Relaxed surfaces of Hf2Sc3Si3 (P63/mcm)

Miller indices refer to the conventional cell with roughly a = 7.8 Å, c = 5.7 Å. A slab's termination, or an adsorbate's site, needn't be the most stable one. Unless it was free, the lattice is the bulk crystal's, which may come from another functional.

A (10-10) slab (8 Hf, 12 Sc and 12 Si atoms), relaxed in r2SCAN with the first 12 atoms held:
32
Lattice="5.704 0 0 0 7.8836 0 0 0 26.9887" pbc="T T F"
Si 1.426 2.381 11.624
Si 4.278 5.503 11.624
Hf 0 0 12.052
Hf 2.852 0 12.052
Sc 4.278 2.98 12.661
Sc 1.426 4.904 12.661
Si 4.278 0.82 14.327
Sc 1.426 2.018 14.327
Sc 4.278 5.866 14.327
Si 1.426 7.064 14.327
Sc 4.278 2.98 15.994
Sc 1.426 4.904 15.994
Sc 4.278 2.251 7.463
Sc 1.426 5.633 7.463
Si 1.426 2.99 7.569
Si 4.278 4.894 7.569
Sc 1.426 1.006 9.246
Sc 4.278 6.877 9.246
Hf 0 3.942 9.78
Hf 2.852 3.942 9.78
Si 4.278 1.523 10.118
Si 1.426 6.36 10.118
Hf 0 0 16.673
Hf 2.852 0 16.673
Si 1.426 2.401 16.969
Si 4.278 5.483 16.969
Si 4.278 1.529 18.664
Si 1.426 6.355 18.664
Hf 0 3.942 18.765
Hf 2.852 3.942 18.765
Sc 1.426 1.088 19.335
Sc 4.278 6.795 19.335

A (0001) slab (8 Hf, 12 Sc and 12 Si atoms), relaxed in r2SCAN with the first 16 atoms held:
32
Lattice="7.8836 0 0 -3.9418 6.8274 0 0 0 24.982" pbc="T T F"
Si 3.122 0 10.352
Sc 5.96 0 10.352
Sc 0.962 1.666 10.352
Si -1.561 2.704 10.352
Si 2.381 4.124 10.352
Sc -2.98 5.161 10.352
Hf 3.942 2.276 11.778
Hf 0 4.552 11.778
Sc 1.924 0 13.204
Si 4.762 0 13.204
Sc -0.962 1.666 13.204
Si 1.561 2.704 13.204
Si -2.381 4.124 13.204
Sc 2.98 5.161 13.204
Hf 3.942 2.276 14.63
Hf 0 4.552 14.63
Sc 2.034 0 7.615
Si 4.853 0 7.633
Sc -1.017 1.762 7.615
Si 1.515 2.624 7.633
Si -2.427 4.203 7.633
Sc 2.925 5.066 7.615
Hf 3.942 2.276 8.812
Hf 0 4.552 8.812
Sc 5.852 0 15.883
Sc 1.016 1.759 15.883
Sc -2.926 5.068 15.883
Si 3.106 0 16.189
Si -1.553 2.69 16.189
Si 2.389 4.137 16.189
Hf 3.942 2.276 17.391
Hf 0 4.552 17.391

A (11-22) slab (20 Hf, 30 Sc and 30 Si atoms), relaxed in r2SCAN:
80
Lattice="9.7307 0 0 0 13.6549 0 0 0 25.5917" pbc="T T F"
Si 0.326 0 7.729
Sc 4.811 1.681 7.823
Sc 4.811 11.974 7.823
Si 8.931 4.16 7.886
Si 8.931 9.495 7.886
Hf 1.301 2.479 8.187
Hf 6.289 4.563 8.194
Hf 6.289 9.092 8.194
Hf 1.301 11.175 8.187
Sc 8.801 6.827 8.268
Si 3.602 4.071 8.374
Sc 3.948 6.827 8.392
Si 3.602 9.584 8.374
Si 2.704 0 8.546
Sc 8.079 1.688 8.805
Sc 8.079 11.967 8.805
Si 6.488 6.827 9.743
Sc 1.544 5.094 9.917
Sc 1.544 8.561 9.917
Si 5.906 2.673 10.179
Si 5.906 10.982 10.179
Hf 3.18 2.084 10.426
Hf 3.18 11.571 10.426
Sc 0.649 0 10.543
Sc 5.743 0 10.517
Hf 7.964 4.516 10.546
Hf 7.964 9.139 10.546
Si 0.43 2.707 10.783
Si 0.43 10.948 10.783
Si 9.493 6.827 11.043
Sc 4.801 5.13 11.054
Sc 4.801 8.525 11.054
Si 3.518 0 12.248
Sc 8.101 1.674 12.255
Sc 8.101 11.981 12.255
Si 2.704 4.105 12.435
Si 2.704 9.55 12.435
Hf 4.865 2.399 12.796
Hf 0 4.652 12.796
Sc 2.5 6.827 12.754
Sc 7.231 6.827 12.838
Hf 0 9.003 12.796
Hf 4.865 11.256 12.796
Si 7.027 4.105 13.156
Si 7.027 9.55 13.156
Si 6.213 0 13.344
Sc 1.63 1.674 13.337
Sc 1.63 11.981 13.337
Sc 4.93 5.13 14.538
Si 0.238 6.827 14.549
Sc 4.93 8.525 14.538
Si 9.3 2.707 14.809
Si 9.3 10.948 14.809
Sc 9.082 0 15.049
Hf 1.767 4.516 15.045
Hf 1.767 9.139 15.045
Sc 3.988 0 15.075
Hf 6.55 2.084 15.165
Hf 6.55 11.571 15.165
Si 3.824 2.673 15.413
Si 3.824 10.982 15.413
Sc 8.186 5.094 15.675
Sc 8.186 8.561 15.675
Si 3.243 6.827 15.848
Sc 1.652 1.688 16.787
Sc 1.652 11.967 16.787
Si 7.027 0 17.046
Si 6.129 4.071 17.218
Sc 5.783 6.827 17.2
Si 6.129 9.584 17.218
Sc 0.93 6.827 17.324
Hf 8.43 2.479 17.405
Hf 3.442 4.563 17.398
Hf 3.442 9.092 17.398
Hf 8.43 11.175 17.405
Si 0.8 4.16 17.706
Si 0.8 9.495 17.706
Sc 4.919 1.681 17.769
Sc 4.919 11.974 17.769
Si 9.404 0 17.863

A (10-12) slab (16 Hf, 24 Sc and 24 Si atoms), relaxed in r2SCAN:
64
Lattice="7.8836 0 0 0 14.7983 0 0 0 24.979" pbc="T T F"
Si 6.47 1.812 7.562
Si 5.356 9.211 7.562
Sc 1.044 1.066 8.034
Sc 2.898 8.466 8.034
Hf 7.695 4.076 8.15
Hf 4.131 11.475 8.15
Si 0.807 6.805 8.526
Si 3.135 14.204 8.526
Sc 5.926 6.898 8.71
Sc 5.899 14.298 8.71
Hf 4.121 2.084 8.853
Hf 7.705 9.484 8.853
Sc 2.918 5.299 9.369
Sc 1.024 12.698 9.369
Si 5.478 4.408 9.709
Si 6.347 11.807 9.709
Si 1.597 2.98 9.902
Si 2.345 10.379 9.902
Sc 6.937 2.086 10.538
Sc 4.888 9.485 10.538
Hf 0.064 5.264 10.751
Hf 3.878 12.663 10.751
Si 4.786 0.547 11.14
Si 7.039 7.946 11.14
Sc 1.984 0.553 11.158
Sc 1.958 7.952 11.158
Hf 3.846 3.176 11.582
Hf 0.096 10.575 11.582
Sc 4.916 6.394 11.83
Sc 6.91 13.793 11.83
Si 2.368 5.505 12.3
Si 1.574 12.904 12.3
Si 6.31 4.093 12.679
Si 5.516 11.492 12.679
Sc 0.974 3.203 13.149
Sc 2.968 10.603 13.149
Hf 7.788 6.422 13.397
Hf 4.038 13.821 13.397
Sc 5.9 1.646 13.821
Si 3.097 1.652 13.839
Sc 5.926 9.045 13.821
Si 0.845 9.051 13.839
Hf 4.005 4.334 14.228
Hf 7.82 11.733 14.228
Sc 0.946 0.113 14.441
Sc 2.996 7.512 14.441
Si 5.538 6.618 15.077
Si 6.287 14.017 15.077
Si 1.537 5.19 15.27
Si 2.405 12.589 15.27
Sc 6.86 4.299 15.61
Sc 4.966 11.698 15.61
Hf 3.763 0.114 16.126
Hf 0.179 7.513 16.126
Sc 1.984 2.699 16.269
Sc 1.957 10.099 16.269
Si 4.748 2.793 16.453
Si 7.077 10.192 16.453
Hf 3.753 5.522 16.829
Hf 0.189 12.921 16.829
Sc 6.84 1.132 16.945
Sc 4.986 8.531 16.945
Si 1.414 0.387 17.417
Si 2.528 7.786 17.417
